Relaxed structures from a DFT study of these cases:
- the reaction Hf(NMe2)4 → HfC8H24N4(H)* (in which the surface's O-H bond parts, with what it took from the surface in brackets; Hf(NMe2)4 = tetrakis(dimethylamido)hafnium) at a full inhibitor layer of aniline (bound by aniline + OH* → C6H6N* + H2O; 4.2 per nm²), less one molecule per cell, on amorphous HfO2 with 6.7 OH per nm²
- tetrakis(dimethylamido)hafnium adsorbed on a full inhibitor layer of aniline (bound by aniline + OH* → C6H6N* + H2O; 4.2 per nm²), less one molecule per cell, on amorphous HfO2 with 6.7 OH per nm²
- the reaction O-H* + Hf(NMe2)4 → O-Hf(NMe2)3* + HNMe2 (Hf(NMe2)4 = tetrakis(dimethylamido)hafnium) at a full inhibitor layer of aniline (bound by aniline + OH* → C6H6N* + H2O; 4.2 per nm²) on amorphous HfO2 with 6.7 OH per nm²
- the reaction O-H* + Hf(NMe2)4 → O-Hf(NMe2)3* + HNMe2 (Hf(NMe2)4 = tetrakis(dimethylamido)hafnium) at a full inhibitor layer of aniline (bound by aniline + OH* → C6H6N* + H2O; 4.2 per nm²), less one molecule per cell, on amorphous HfO2 with 6.7 OH per nm²
- the reaction [C6H5N]H* + Hf(NMe2)4 → [C6H5N]Hf(NMe2)3* + HNMe2 (Hf(NMe2)4 = tetrakis(dimethylamido)hafnium) at a full inhibitor layer of aniline (bound by aniline + OH* → C6H6N* + H2O; 4.2 per nm²), less one molecule per cell, on amorphous HfO2 with 6.7 OH per nm²
- the reaction [C6H5N]H* + Hf(NMe2)4 → [C6H5N]Hf(NMe2)3* + HNMe2 (Hf(NMe2)4 = tetrakis(dimethylamido)hafnium) at a full inhibitor layer of aniline (bound by aniline + OH* → C6H6N* + H2O; 4.2 per nm²) on amorphous HfO2 with 6.7 OH per nm²
- the reaction Hf(NMe2)4 → HfC8H24N4(H)* (in which the surface's O-H bond parts, with what it took from the surface in brackets; Hf(NMe2)4 = tetrakis(dimethylamido)hafnium) at a full inhibitor layer of aniline (bound by aniline + OH* → C6H6N* + H2O; 4.2 per nm²) on amorphous HfO2 with 6.7 OH per nm²
- tetrakis(dimethylamido)hafnium adsorbed on a full inhibitor layer of aniline (bound by aniline + OH* → C6H6N* + H2O; 4.2 per nm²) on amorphous HfO2 with 6.7 OH per nm²

They can include metastable forms and reference structures, such as a clean host or a free molecule. Learned potentials proposed many of the starting structures, and made any amorphous part.

A slab (C36H56Hf29N8O58), relaxed in r2SCAN+rVV10 with the first 49 atoms held:
187
Lattice="11.0452 0 0 -0.3012 10.8186 0 0 0 35" pbc="T T F"
H 3.936 6.808 6
O 4.147 7.473 6.655
H 0.503 1.544 7.021
H 2.618 3.776 7.005
O 1.034 0.885 7.479
O 1.971 3.436 7.627
H 6.892 8.544 7.691
O 1.544 9.102 7.869
O 9.528 8.735 8.066
Hf 3.057 7.979 8.209
H 4.377 10.627 8.22
O 2.018 6.307 8.3
O 4.565 9.685 8.311
O 6.901 8.257 8.61
Hf -0.088 9.996 8.559
O 10.165 4.413 8.75
Hf 2.333 1.742 8.914
O 4.261 1.958 8.916
Hf 1.026 4.792 8.981
H 6.879 6.044 8.958
O 9.872 0.572 9.287
O 6.962 5.309 9.578
O 7.571 2.533 9.751
Hf 8.725 8.243 9.782
O 1.72 0.124 9.932
Hf 5.617 9.168 10.042
O 1.548 3.061 10.13
Hf 8.717 4.309 10.109
O 3.958 7.954 10.117
Hf 5.618 2.347 10.356
O 9.403 6.454 10.389
O 10.53 9.066 10.431
O 5.564 0.263 10.567
Hf 8.797 1.012 10.78
O 7.66 9.826 10.836
O 0.983 5.385 10.872
O 5.046 4.194 10.951
O 6.887 7.56 10.973
O 9.74 2.813 11.216
Hf 6.206 5.764 11.69
O 1.466 8.172 11.661
Hf 0.733 10.249 11.7
Hf -0.152 6.857 11.828
Hf 0.517 3.438 11.92
O 7.726 4.499 11.956
O 4.279 2.079 12.061
O 6.846 1.814 12.203
Hf 3.387 7.977 12.179
O 5.192 9.052 12.168
O 9.982 0.189 12.241
O 1.014 1.51 12.379
O 4.138 6.146 12.36
O 10.299 5.048 12.627
O 2.784 10.169 12.594
Hf 5.164 0.324 12.665
Hf 4.008 3.952 12.735
O 9.382 8.103 12.769
Hf 7.343 8.693 12.775
O 2.044 4.119 13.197
O 5.773 4.396 13.525
O 6.726 6.887 13.469
O 6.653 10.468 13.546
Hf 7.408 3.178 13.601
O 0.417 9.9 13.729
O 0.396 6.91 13.935
Hf 10.711 1.058 13.982
O 8.79 1.737 14.273
O -0.064 3.121 14.269
O 2.996 8.091 14.34
O 3.858 2.943 14.548
O 4.382 0.249 14.556
Hf 10.324 5.119 14.594
Hf 10.04 8.605 14.719
O 8.351 4.648 14.823
O 7.908 8.738 14.849
Hf 2.233 10.168 14.75
O 6.423 2.024 15.012
O 1.541 1.169 15.1
Hf 1.944 3.193 15.119
Hf 7.835 0.176 15.209
H 5.518 4.891 15.25
O 9.565 10.545 15.348
Hf 7.401 6.512 15.368
Hf 1.785 7.02 15.483
O 9.486 6.781 15.569
O 1.07 5.032 15.665
O 0.87 8.681 15.915
Hf 4.713 1.73 15.986
O 5.767 5.377 16.06
H 7.687 3.185 16.598
O 6.397 0.141 16.669
O 3.089 3.082 16.846
N 3.155 10.724 16.821
H 3.998 10.151 16.898
N 3.108 6.323 17.231
N 6.987 7.418 17.222
H 9.44 8.478 17.199
H 3.91 6.958 17.262
H 1.065 0.869 17.523
H 6.227 10.471 17.5
H 9.932 3.475 17.576
C 7.833 3.04 17.657
H 6.166 6.999 17.652
N 5.431 2.63 17.938
H 0.858 5.049 17.925
C 8.742 8.973 17.862
C 7.454 8.436 18.009
C 3.026 0.232 18.112
Hf 4.05 4.444 18.108
C 9.091 3.226 18.222
C 2.115 6.781 18.167
C 1.757 0.771 18.351
H 6.52 5.194 18.426
C 0.952 6.025 18.379
C 6.74 2.72 18.466
H 10.213 10.353 18.539
H 4.879 2.102 18.626
H 3.172 8.558 18.718
C 9.202 9.993 18.681
C 2.253 7.996 18.837
N 5.689 5.433 18.963
C 6.652 8.99 19.034
H 4.599 10.503 19.02
C 3.912 0.096 19.195
C -0.069 6.524 19.177
H 5.669 8.562 19.203
H 10.077 5.935 19.309
C 1.395 1.155 19.633
C 9.282 3.12 19.594
C 1.236 8.481 19.64
C 8.417 10.491 19.71
H 0.403 1.551 19.815
C 6.943 2.586 19.841
O 3.148 4.18 19.772
C 0.058 7.758 19.796
H 8.153 5.493 19.896
C 7.136 9.972 19.882
H 10.256 3.302 20.036
C 6.096 6.029 20.143
H 1.37 9.422 20.156
H 9.095 0.444 20.364
C 8.19 2.8 20.397
H 10.296 8.149 20.403
C 3.548 0.474 20.473
H 6.09 2.363 20.475
C 7.449 6.023 20.525
C 2.284 1.012 20.696
H 4.152 6.766 20.663
H 6.507 10.333 20.69
C 5.191 6.718 20.963
H 1.908 6.61 21.157
H 4.242 0.349 21.295
H 8.305 2.73 21.472
H 1.964 1.218 21.707
Hf 2.653 3.798 21.704
H 0.131 5.33 21.691
C 7.877 6.678 21.667
H 8.93 6.66 21.93
H 9.83 4.264 22.029
C 5.628 7.376 22.103
H 10.259 1.818 22.238
N 0.691 3.35 22.207
H 5.517 4.165 22.164
C 2.171 6.743 22.207
C 10.856 4.507 22.332
H 2.857 7.603 22.257
C 6.97 7.363 22.47
H 6.135 2.587 22.692
N 2.758 5.539 22.736
H 1.253 7.034 22.742
H 4.914 7.924 22.707
C 0.047 2.216 22.839
N 4.031 2.804 22.815
C 5.373 3.357 22.889
H 0.729 1.386 23.027
H 10.812 4.881 23.366
H 7.303 7.888 23.358
H 4.543 0.888 23.561
H 2.836 1.335 23.737
C 3.856 1.727 23.76
H 10.675 2.499 23.817
H 5.582 3.772 23.886
C 3.139 5.689 24.123
H 3.925 6.448 24.248
H 3.515 4.748 24.525
H 2.281 6.001 24.739
H 4.053 2.06 24.79

A slab (C38H63Hf29N9O58), relaxed in r2SCAN+rVV10 with the first 49 atoms held:
197
Lattice="11.0452 0 0 -0.3012 10.8186 0 0 0 35" pbc="T T F"
H 3.936 6.808 6
O 4.147 7.473 6.655
H 0.503 1.544 7.021
H 2.618 3.776 7.005
O 1.034 0.885 7.479
O 1.971 3.436 7.627
H 6.892 8.544 7.691
O 1.544 9.102 7.869
O 9.528 8.735 8.066
Hf 3.057 7.979 8.209
H 4.377 10.627 8.22
O 2.018 6.307 8.3
O 4.565 9.685 8.311
O 6.901 8.257 8.61
Hf -0.088 9.996 8.559
O 10.165 4.413 8.75
Hf 2.333 1.742 8.914
O 4.261 1.958 8.916
Hf 1.026 4.792 8.981
H 6.879 6.044 8.958
O 9.872 0.572 9.287
O 6.962 5.309 9.578
O 7.571 2.533 9.751
Hf 8.725 8.243 9.782
O 1.72 0.124 9.932
Hf 5.617 9.168 10.042
O 1.548 3.061 10.13
Hf 8.717 4.309 10.109
O 3.958 7.954 10.117
Hf 5.618 2.347 10.356
O 9.403 6.454 10.389
O 10.53 9.066 10.431
O 5.564 0.263 10.567
Hf 8.797 1.012 10.78
O 7.66 9.826 10.836
O 0.983 5.385 10.872
O 5.046 4.194 10.951
O 6.887 7.56 10.973
O 9.74 2.813 11.216
Hf 6.206 5.764 11.69
O 1.466 8.172 11.661
Hf 0.733 10.249 11.7
Hf -0.152 6.857 11.828
Hf 0.517 3.438 11.92
O 7.726 4.499 11.956
O 4.279 2.079 12.061
O 6.846 1.814 12.203
Hf 3.387 7.977 12.179
O 5.192 9.052 12.168
O 9.971 0.192 12.253
O 4.175 6.133 12.345
O 1.011 1.497 12.363
O 2.786 10.189 12.547
Hf 5.152 0.299 12.631
O 10.27 5.036 12.572
Hf 4.028 3.961 12.809
O 9.381 8.111 12.781
Hf 7.357 8.685 12.768
O 2.062 4.057 13.185
O 6.74 6.874 13.485
O 6.681 10.461 13.517
Hf 7.459 3.159 13.573
O 5.798 4.335 13.603
O 0.426 9.91 13.716
O 0.363 6.89 13.9
Hf 10.767 1.072 13.983
O -0.075 3.139 14.207
O 8.831 1.735 14.285
O 2.974 8.134 14.261
O 4.432 0.103 14.537
Hf 10.231 5.129 14.542
Hf 10.114 8.607 14.726
O 3.868 2.877 14.774
Hf 2.217 10.084 14.752
O 8.285 4.663 14.861
O 7.902 8.735 14.883
O 6.504 1.941 15.008
O 1.558 1.204 15.129
H 5.671 4.892 15.149
Hf 7.896 0.142 15.172
Hf 1.88 3.3 15.172
O 3.29 5.436 15.262
Hf 7.447 6.581 15.39
Hf 1.843 6.842 15.381
O 9.607 10.533 15.353
O 9.466 6.804 15.563
O 0.776 5.038 15.719
Hf 4.83 1.542 15.891
O 0.92 8.662 15.853
O 5.826 5.302 16.049
O 6.529 0.149 16.726
H 4.113 10.013 16.771
N 3.257 10.57 16.805
H 7.483 3.219 17.04
O 2.545 3.481 17.085
Hf 3.952 4.871 17.055
H 9.404 8.513 17.154
N 7.027 7.329 17.337
H 6.338 10.392 17.497
N 2.453 6.607 17.594
H 1.128 0.288 17.698
H 0.217 5.104 17.675
N 4.972 2.759 17.763
H 6.191 6.929 17.756
H 3.094 7.364 17.847
C 8.73 8.974 17.861
C 7.36 3.052 18.104
C 7.493 8.355 18.113
C 2.87 10.662 18.138
H 4.143 2.514 18.304
H 10.085 10.537 18.291
C 0.215 5.908 18.393
C 1.847 0.127 18.493
H 9.413 3.387 18.544
C 1.334 6.746 18.469
C 6.083 2.763 18.609
H 5.926 5.097 18.625
C 9.151 10.077 18.577
N 5.03 5.54 18.84
H 0.916 3.103 18.92
H 4.844 10.321 18.914
C 8.439 3.165 18.965
H 9.261 5.521 19.042
C 10.143 6.131 19.19
C 6.754 8.86 19.208
C 3.807 10.483 19.17
C 1.295 7.772 19.424
H 5.815 8.387 19.466
H 2.13 8.457 19.496
C 8.408 10.566 19.644
H 2.849 4.299 19.671
C 1.473 0.104 19.827
C 0.547 3.067 19.95
C 5.946 2.552 19.989
C 7.216 9.926 19.967
H 0.426 0.206 20.082
H 10.947 2.202 20.078
C 5.158 6.074 20.096
C 10.127 7.134 20.147
H 9.023 0.625 20.19
H -0.008 3.978 20.165
H 3.158 6.838 20.212
C 8.28 3.018 20.34
C 0.207 7.937 20.269
H 4.965 2.304 20.384
H 7.216 5.49 20.358
C 3.433 10.493 20.502
H 2.234 2.161 20.619
C 2.543 4.197 20.714
C 4.102 6.757 20.726
H 9.237 7.324 20.738
C 7.027 2.691 20.843
C 6.373 5.994 20.817
H 6.618 10.282 20.801
C 2.1 10.694 20.845
N 1.696 2.993 20.884
H 9.114 3.171 21.014
H 1.959 5.079 20.977
H 0.225 8.738 20.998
H 3.43 4.141 21.342
H 4.182 10.311 21.266
H 6.888 2.563 21.913
H 1.772 10.636 21.876
C 4.244 7.326 21.981
C 6.509 6.571 22.067
H 9.969 1.427 22.253
H 10.177 10.559 22.265
H 3.396 7.852 22.414
H 10.733 6.131 22.493
H 7.468 6.513 22.574
C 5.45 7.246 22.674
C 10.348 0.625 22.902
H 8.769 4.602 22.917
H 3.495 1.536 22.961
H 4.713 2.819 22.997
Hf 1.173 2.856 23.06
H 1.279 5.634 23.065
C 0.206 5.591 23.295
N 10.789 4.21 23.395
H 9.557 0.402 23.631
N 0.545 1.017 23.55
C 3.917 2.34 23.585
C 9.375 4.13 23.701
H 5.567 7.702 23.65
H 9.059 3.089 23.792
H 0.956 9.865 23.822
N 2.893 3.299 23.974
H 4.163 4.981 24.107
H 0.056 6.13 24.24
C 0.779 10.789 24.392
H 4.379 1.856 24.457
H 9.147 4.637 24.648
C 3.435 4.422 24.71
H 2.024 0.284 24.84
H 2.636 5.106 25.001
H 0.084 10.54 25.205
H 3.94 4.085 25.624

A slab (C38H63Hf29N9O58), relaxed in r2SCAN+rVV10 with the first 49 atoms held:
197
Lattice="11.0452 0 0 -0.3012 10.8186 0 0 0 35" pbc="T T F"
H 3.936 6.808 6
O 4.147 7.473 6.655
H 0.503 1.544 7.021
H 2.618 3.776 7.005
O 1.034 0.885 7.479
O 1.971 3.436 7.627
H 6.892 8.544 7.691
O 1.544 9.102 7.869
O 9.528 8.735 8.066
Hf 3.057 7.979 8.209
H 4.377 10.627 8.22
O 2.018 6.307 8.3
O 4.565 9.685 8.311
O 6.901 8.257 8.61
Hf -0.088 9.996 8.559
O 10.165 4.413 8.75
Hf 2.333 1.742 8.914
O 4.261 1.958 8.916
Hf 1.026 4.792 8.981
H 6.879 6.044 8.958
O 9.872 0.572 9.287
O 6.962 5.309 9.578
O 7.571 2.533 9.751
Hf 8.725 8.243 9.782
O 1.72 0.124 9.932
Hf 5.617 9.168 10.042
O 1.548 3.061 10.13
Hf 8.717 4.309 10.109
O 3.958 7.954 10.117
Hf 5.618 2.347 10.356
O 9.403 6.454 10.389
O 10.53 9.066 10.431
O 5.564 0.263 10.567
Hf 8.797 1.012 10.78
O 7.66 9.826 10.836
O 0.983 5.385 10.872
O 5.046 4.194 10.951
O 6.887 7.56 10.973
O 9.74 2.813 11.216
Hf 6.206 5.764 11.69
O 1.466 8.172 11.661
Hf 0.733 10.249 11.7
Hf -0.152 6.857 11.828
Hf 0.517 3.438 11.92
O 7.726 4.499 11.956
O 4.279 2.079 12.061
O 6.846 1.814 12.203
Hf 3.387 7.977 12.179
O 5.192 9.052 12.168
O 9.969 0.193 12.26
O 4.176 6.135 12.343
O 1.007 1.499 12.366
Hf 5.149 0.299 12.639
O 10.277 5.036 12.585
O 2.782 10.192 12.557
Hf 4.024 3.962 12.803
O 9.39 8.111 12.79
Hf 7.363 8.689 12.763
O 2.055 4.066 13.175
O 6.742 6.88 13.476
O 6.687 10.46 13.512
Hf 7.458 3.158 13.566
O 5.798 4.343 13.596
O 0.428 9.911 13.721
O 0.374 6.878 13.906
Hf 10.771 1.077 13.993
O -0.062 3.143 14.232
O 8.834 1.748 14.295
O 2.988 8.124 14.261
O 4.44 0.068 14.555
Hf 10.242 5.127 14.563
O 3.871 2.849 14.709
Hf 10.119 8.611 14.733
O 8.288 4.679 14.844
Hf 2.213 10.088 14.761
O 7.907 8.734 14.884
O 6.483 1.921 14.978
O 1.573 1.206 15.12
H 5.669 4.935 15.081
Hf 7.887 0.153 15.172
Hf 1.901 3.329 15.166
O 3.268 5.366 15.229
Hf 7.459 6.607 15.376
Hf 1.86 6.83 15.366
O 9.602 10.534 15.362
O 9.478 6.812 15.574
O 0.774 5.038 15.778
Hf 4.803 1.553 15.877
O 0.941 8.652 15.854
O 5.817 5.343 15.991
O 6.519 0.133 16.725
H 7.533 3.481 16.683
H 4.051 10.044 16.885
N 3.225 10.646 16.853
Hf 4.014 4.861 17.031
O 2.673 3.416 17.058
H 9.405 8.445 17.197
N 6.991 7.333 17.318
N 2.57 6.614 17.547
H 6.331 10.398 17.51
H 1.197 0.854 17.602
N 5.162 2.815 17.694
C 7.57 3.18 17.72
H 6.16 6.921 17.732
H 3.188 7.405 17.742
H 9.674 3.498 17.875
C 8.746 8.891 17.928
H 0.614 4.829 18.017
C 7.479 8.318 18.132
C 3.102 0.041 18.158
H 4.426 2.542 18.346
C 1.835 0.582 18.435
C 6.389 2.788 18.368
C 8.774 3.2 18.404
C 1.475 6.742 18.446
H 10.208 10.3 18.522
C 0.51 5.74 18.59
H 5.931 5.009 18.725
C 9.226 9.902 18.737
N 5.037 5.476 18.886
H 2.054 8.698 19.112
H 4.641 10.185 19.052
C 1.324 7.906 19.213
C 6.736 8.808 19.232
C 3.641 10.556 19.247
C 10.465 5.933 19.435
H 5.768 8.369 19.442
H 9.699 5.173 19.49
C 1.4 0.701 19.744
C 6.471 2.407 19.715
H 2.512 3.83 19.717
C 8.832 2.877 19.757
C 8.494 10.351 19.828
H 0.395 1.068 19.928
C 5.116 6.039 20.129
H 3.149 6.912 20.121
C 0.263 8.066 20.088
C 7.247 9.786 20.072
H 5.58 2.034 20.206
C 10.329 7.087 20.192
H 9.777 2.927 20.287
C 7.671 2.478 20.406
H 9.176 0.32 20.461
H 0.951 3.64 20.529
H 7.131 5.364 20.515
H 0.178 8.989 20.649
C 3.197 10.665 20.554
C 1.98 3.973 20.663
C 4.053 6.773 20.693
C 2.207 0.305 20.816
H 9.448 7.25 20.804
H 1.983 5.03 20.92
C 6.281 5.903 20.926
H 6.65 10.119 20.917
H 4.548 3.699 21.011
H 2.654 2.215 21.405
H 3.85 10.354 21.364
H 7.699 2.189 21.453
N 2.626 3.187 21.749
H 1.825 0.316 21.833
C 4.031 3.618 21.966
C 4.137 7.314 21.967
H 10.659 0.366 22.236
H 10.388 2.111 22.214
C 6.35 6.438 22.2
H 9.475 5.249 22.258
H 3.29 7.881 22.345
H 4.057 4.596 22.449
H 0.617 6.459 22.357
H 4.543 2.886 22.591
C 5.279 7.147 22.749
H 7.264 6.318 22.773
C 10.495 1.241 22.879
C 9.709 4.851 23.253
C 0.814 5.971 23.319
H 9.534 1.107 23.393
H 9.209 3.887 23.363
N 0.092 4.709 23.436
H 1.904 5.811 23.378
Hf 1.407 3.232 23.623
H 5.346 7.575 23.742
N 0.546 1.433 23.82
H 9.286 5.538 23.998
H 0.551 6.666 24.13
H 0.688 10.204 24.062
H 3.47 1.679 24.575
C 0.744 0.274 24.661
H 4.699 2.844 25.084
N 2.713 3.579 25.103
H 10.883 0.041 25.236
C 3.671 2.504 25.275
H 1.556 0.445 25.37
H 3.981 5.15 25.717
H 2.243 5.493 25.809
C 2.997 4.717 25.948
H 3.636 2.079 26.289
H 2.997 4.433 27.01

A slab (C36H56Hf29N8O58), relaxed in r2SCAN+rVV10 with the first 49 atoms held:
187
Lattice="11.0452 0 0 -0.3012 10.8186 0 0 0 35" pbc="T T F"
H 3.936 6.808 6
O 4.147 7.473 6.655
H 0.503 1.544 7.021
H 2.618 3.776 7.005
O 1.034 0.885 7.479
O 1.971 3.436 7.627
H 6.892 8.544 7.691
O 1.544 9.102 7.869
O 9.528 8.735 8.066
Hf 3.057 7.979 8.209
H 4.377 10.627 8.22
O 2.018 6.307 8.3
O 4.565 9.685 8.311
O 6.901 8.257 8.61
Hf -0.088 9.996 8.559
O 10.165 4.413 8.75
Hf 2.333 1.742 8.914
O 4.261 1.958 8.916
Hf 1.026 4.792 8.981
H 6.879 6.044 8.958
O 9.872 0.572 9.287
O 6.962 5.309 9.578
O 7.571 2.533 9.751
Hf 8.725 8.243 9.782
O 1.72 0.124 9.932
Hf 5.617 9.168 10.042
O 1.548 3.061 10.13
Hf 8.717 4.309 10.109
O 3.958 7.954 10.117
Hf 5.618 2.347 10.356
O 9.403 6.454 10.389
O 10.53 9.066 10.431
O 5.564 0.263 10.567
Hf 8.797 1.012 10.78
O 7.66 9.826 10.836
O 0.983 5.385 10.872
O 5.046 4.194 10.951
O 6.887 7.56 10.973
O 9.74 2.813 11.216
Hf 6.206 5.764 11.69
O 1.466 8.172 11.661
Hf 0.733 10.249 11.7
Hf -0.152 6.857 11.828
Hf 0.517 3.438 11.92
O 7.726 4.499 11.956
O 4.279 2.079 12.061
O 6.846 1.814 12.203
Hf 3.387 7.977 12.179
O 5.192 9.052 12.168
O 9.969 0.197 12.262
O 1.012 1.503 12.369
O 4.174 6.13 12.354
O 10.282 5.039 12.59
O 2.777 10.171 12.57
Hf 5.166 0.306 12.659
Hf 4.038 3.944 12.8
O 9.399 8.101 12.791
Hf 7.377 8.701 12.752
O 2.063 4.109 13.179
O 6.724 6.904 13.481
O 6.706 10.465 13.497
Hf 7.437 3.17 13.567
O 5.78 4.362 13.626
O 0.422 9.914 13.726
O 0.371 6.865 13.934
Hf 10.763 1.078 14
O -0.048 3.158 14.201
O 8.83 1.778 14.301
O 2.996 8.056 14.269
O 4.441 0.03 14.557
Hf 10.23 5.16 14.574
O 3.833 2.789 14.656
Hf 10.138 8.609 14.747
O 8.263 4.762 14.762
Hf 2.209 10.075 14.774
O 6.422 1.877 14.89
O 7.93 8.756 14.86
O 1.558 1.21 15.116
Hf 1.883 3.345 15.102
Hf 7.877 0.179 15.169
H 5.569 5.008 15.235
Hf 7.436 6.689 15.366
Hf 1.916 6.8 15.415
O 9.597 10.542 15.374
O 3.182 5.144 15.476
O 9.453 6.836 15.626
O 0.739 5.002 15.834
Hf 4.769 1.548 15.879
O 0.942 8.617 15.85
O 5.775 5.447 16.109
H 7.512 3.56 16.251
O 6.475 0.142 16.686
N 3.152 10.667 16.814
H 9.871 3.289 16.866
H 3.991 10.09 16.912
O 2.784 3.153 17.085
C 7.762 3.143 17.204
N 6.726 7.627 17.154
Hf 4.116 4.839 17.29
H 3.687 7.668 17.344
N 2.989 6.926 17.402
H 5.81 7.308 17.442
H 9.26 8.453 17.382
H 6.283 10.418 17.481
H 0.906 0.244 17.613
N 5.382 2.892 17.635
C 9.088 3.016 17.57
H 2.481 2.552 17.779
H 0.65 5.769 17.885
C 3.001 0.179 18.102
C 6.727 2.799 18.072
C 7.236 8.449 18.123
C 8.587 8.842 18.135
C 1.646 0.382 18.395
H 4.805 2.598 18.426
C 2.123 7.224 18.488
C 0.91 6.538 18.606
H 6.787 5.496 18.725
C 9.424 2.589 18.848
H 4.993 0.21 18.922
C 3.938 0.353 19.136
H 10.461 2.54 19.147
H 8.378 4.882 19.185
H 5.396 8.574 19.232
C 6.436 8.888 19.201
C 9.112 9.561 19.192
H 10.172 9.773 19.185
C 7.066 2.349 19.351
N 3.983 4.886 19.392
H 7.984 6.593 19.415
H 3.393 8.688 19.402
H 1.853 3.163 19.451
C 7.58 5.576 19.469
C 2.445 8.17 19.456
C 1.263 0.671 19.702
C 8.402 2.267 19.732
H 10.164 6.256 19.726
C 0.044 6.811 19.653
H 0.209 0.776 19.927
H 6.284 2.083 20.056
C 1.883 3.877 20.26
C 2.899 4.868 20.263
C 6.974 9.608 20.259
C 8.323 9.939 20.273
C 3.544 0.66 20.425
C 1.581 8.43 20.51
C 0.37 7.761 20.611
C 2.195 0.808 20.721
H 8.644 1.943 20.737
N 7.086 5.302 20.796
H 6.332 9.895 21.086
H 8.752 10.472 21.113
H 4.299 0.781 21.192
H 0.184 3.017 21.213
C 0.941 3.793 21.263
Hf 5.196 4.846 21.338
C 2.837 5.781 21.348
H 3.446 6.677 21.293
H 1.875 9.14 21.271
H 10.741 7.961 21.435
H 8.992 4.815 21.557
H 1.874 1.038 21.729
H 8.544 6.521 21.714
H 5.594 7.661 21.671
C 8.149 5.494 21.763
H 7.308 2.758 22.309
N 5.239 3.081 22.349
C 0.948 4.672 22.35
C 1.897 5.675 22.375
H 6.348 1.283 22.534
C 5.331 7.478 22.72
C 6.412 2.356 22.782
H 3.168 3.193 22.751
H 7.793 5.314 22.779
H 4.369 7.99 22.92
H 3.867 1.586 22.974
N 5.283 6.063 22.993
C 4.061 2.661 23.087
H 0.205 4.589 23.133
H 1.899 6.415 23.167
H 6.097 7.982 23.329
H 6.544 2.422 23.874
H 4.175 2.843 24.166
C 5.005 5.794 24.379
H 5.07 4.726 24.584
H 4.001 6.136 24.686
H 5.727 6.306 25.033
